Relaxed structures from a DFT study of a free-standing (100) film of 8 cation layers cut from cubic (Fm-3m) ZrO2; bare

They can include metastable forms, forms that only their symmetry keeps from distorting, and reference structures, such as a clean host or a free molecule. Many lattices were held, and may come from another functional. Learned potentials proposed many of the starting structures, and made any amorphous part.

A film (32 O and 16 Zr atoms), relaxed in r2SCAN+rVV10:
48
Lattice="5.0797 0 0 0 5.0797 0 0 0 34.3" pbc="T T F"
O 1.267 1.268 7.017
O 3.807 3.808 7.017
Zr 2.536 2.538 7.959
Zr 5.076 5.078 7.959
O 3.809 1.271 8.895
O 1.269 3.811 8.895
O 1.27 1.272 9.631
O 3.81 3.812 9.631
Zr 2.537 0 10.605
Zr 5.077 2.539 10.605
O 3.807 1.27 11.606
O 1.267 3.81 11.606
O 1.267 1.27 12.221
O 3.807 3.81 12.221
Zr 2.538 2.539 13.23
Zr 5.078 5.079 13.23
O 3.808 1.269 14.25
O 1.268 3.809 14.25
O 1.268 1.269 14.821
O 3.808 3.809 14.821
Zr 2.538 0 15.844
Zr 5.078 2.54 15.844
O 3.809 1.268 16.87
O 1.27 3.808 16.87
O 1.269 1.269 17.429
O 3.81 3.808 17.429
Zr 2.539 2.539 18.455
Zr 5.079 5.079 18.455
O 3.809 1.269 19.478
O 1.269 3.809 19.478
O 1.269 1.269 20.049
O 3.808 3.809 20.049
Zr 5.079 2.539 21.069
Zr 2.539 5.079 21.069
O 3.809 1.269 22.078
O 1.269 3.809 22.078
O 1.269 1.269 22.694
O 3.809 3.809 22.694
Zr 2.539 2.539 23.694
Zr 5.079 5.079 23.694
O 3.809 1.27 24.668
O 1.269 3.81 24.668
O 1.269 1.27 25.405
O 3.809 3.81 25.405
Zr 2.54 0.001 26.342
Zr 0 2.541 26.342
O 3.81 1.27 27.283
O 1.27 3.81 27.283

A film (32 O and 16 Zr atoms), relaxed in r2SCAN+rVV10:
48
Lattice="5.0797 0 0 0 5.0797 0 0 0 34.2" pbc="T T F"
O 1.241 1.25 6.975
O 3.781 3.79 6.975
Zr 2.512 2.52 7.917
Zr 5.051 5.06 7.917
O 3.781 1.25 8.853
O 1.242 3.79 8.853
O 1.243 1.252 9.589
O 3.783 3.792 9.589
Zr 5.061 2.529 10.562
Zr 2.521 5.069 10.562
O 3.789 1.261 11.563
O 1.249 3.8 11.563
O 1.25 1.261 12.176
O 3.789 3.801 12.176
Zr 2.522 2.53 13.185
Zr 5.062 5.069 13.185
O 3.79 1.259 14.206
O 1.251 3.798 14.206
O 1.251 1.259 14.773
O 3.791 3.799 14.773
Zr 5.066 2.533 15.796
Zr 2.526 5.073 15.796
O 3.794 1.264 16.823
O 1.254 3.804 16.823
O 1.255 1.264 17.377
O 3.795 3.804 17.377
Zr 2.526 2.533 18.404
Zr 5.066 5.073 18.404
O 3.796 1.263 19.427
O 1.256 3.803 19.427
O 1.257 1.263 19.994
O 3.797 3.803 19.994
Zr 5.069 2.536 21.015
Zr 2.529 5.076 21.015
O 3.8 1.265 22.024
O 1.26 3.805 22.024
O 1.261 1.265 22.637
O 3.8 3.805 22.637
Zr 2.531 2.535 23.637
Zr 5.071 5.075 23.637
O 3.798 1.263 24.611
O 1.259 3.803 24.611
O 1.258 1.263 25.347
O 3.798 3.803 25.347
Zr 5.069 2.533 26.283
Zr 2.529 5.073 26.283
O 3.799 1.263 27.225
O 1.259 3.803 27.225

A film (32 O and 16 Zr atoms), relaxed in r2SCAN+rVV10 with its symmetry held:
48
Lattice="5.0797 0 0 0 5.0797 0 0 0 33.9" pbc="T T F"
O 1.27 3.81 6.98
O 3.81 3.81 6.98
Zr 2.54 2.836 8.109
Zr 0 4.783 8.109
O 1.27 1.27 9.156
O 3.81 1.27 9.156
O 1.27 3.81 9.483
O 3.81 3.81 9.483
Zr 2.54 0.091 10.581
Zr 0 2.449 10.581
O 1.27 1.27 11.815
O 3.81 1.27 11.815
O 1.27 3.81 11.916
O 3.81 3.81 11.916
Zr 2.54 2.591 13.142
Zr 0 5.029 13.142
O 1.27 1.27 14.389
O 3.81 1.27 14.389
O 1.27 3.81 14.431
O 3.81 3.81 14.431
Zr 2.54 0.025 15.679
Zr 0 2.515 15.679
O 1.27 1.27 16.94
O 3.81 1.27 16.94
O 1.27 3.81 16.96
O 3.81 3.81 16.96
Zr 2.54 2.565 18.221
Zr 0 5.055 18.221
O 1.27 1.27 19.469
O 3.81 1.27 19.469
O 1.27 3.81 19.511
O 3.81 3.81 19.511
Zr 2.54 0.051 20.758
Zr 0 2.489 20.758
O 1.27 1.27 21.984
O 3.81 1.27 21.984
O 1.27 3.81 22.085
O 3.81 3.81 22.085
Zr 2.54 2.631 23.319
Zr 0 4.989 23.319
O 1.27 1.27 24.417
O 3.81 1.27 24.417
O 1.27 3.81 24.744
O 3.81 3.81 24.744
Zr 2.54 0.296 25.791
Zr 0 2.244 25.791
O 1.27 1.27 26.92
O 3.81 1.27 26.92

A film (32 O and 16 Zr atoms), relaxed in r2SCAN+rVV10:
48
Lattice="5.0797 0 0 0 5.0797 0 0 0 33.7" pbc="T T F"
O 0.617 3.279 6.996
O 3.157 4.349 6.996
Zr 2.297 2.851 7.982
Zr 4.837 4.777 7.983
O 1.071 1.178 8.879
O 3.611 1.37 8.88
O 1.136 3.81 9.426
O 3.676 3.817 9.426
Zr 2.366 0.202 10.329
Zr 4.906 2.347 10.33
O 4.206 0.67 11.335
O 1.666 1.878 11.335
O 4.273 3.199 12.084
O 1.733 4.429 12.084
Zr 2.445 2.674 13.07
Zr 4.985 4.953 13.07
O 1.259 1.183 14.181
O 3.799 1.364 14.18
O 1.091 3.684 14.385
O 3.631 3.942 14.385
Zr 2.399 0.06 15.551
Zr 4.939 2.487 15.551
O 3.517 1.242 16.805
O 0.977 1.304 16.806
O 3.977 3.744 16.91
O 1.437 3.882 16.909
Zr 2.501 2.581 18.125
Zr 5.041 5.043 18.125
O 3.955 1.249 19.344
O 1.415 1.296 19.344
O 1.01 3.84 19.464
O 3.549 3.784 19.465
Zr 2.474 0.074 20.658
Zr 5.014 2.47 20.658
O 0.847 1.038 21.782
O 3.387 1.506 21.782
O 1.619 3.709 22.069
O 4.158 3.915 22.069
Zr 2.912 2.743 23.332
Zr 0.372 4.881 23.332
O 1.739 1.259 24.286
O 4.279 1.285 24.286
O 1.546 3.763 24.755
O 4.086 3.86 24.754
Zr 2.852 0.311 25.715
Zr 0.313 2.233 25.714
O 1.171 0.732 26.704
O 3.71 1.813 26.704
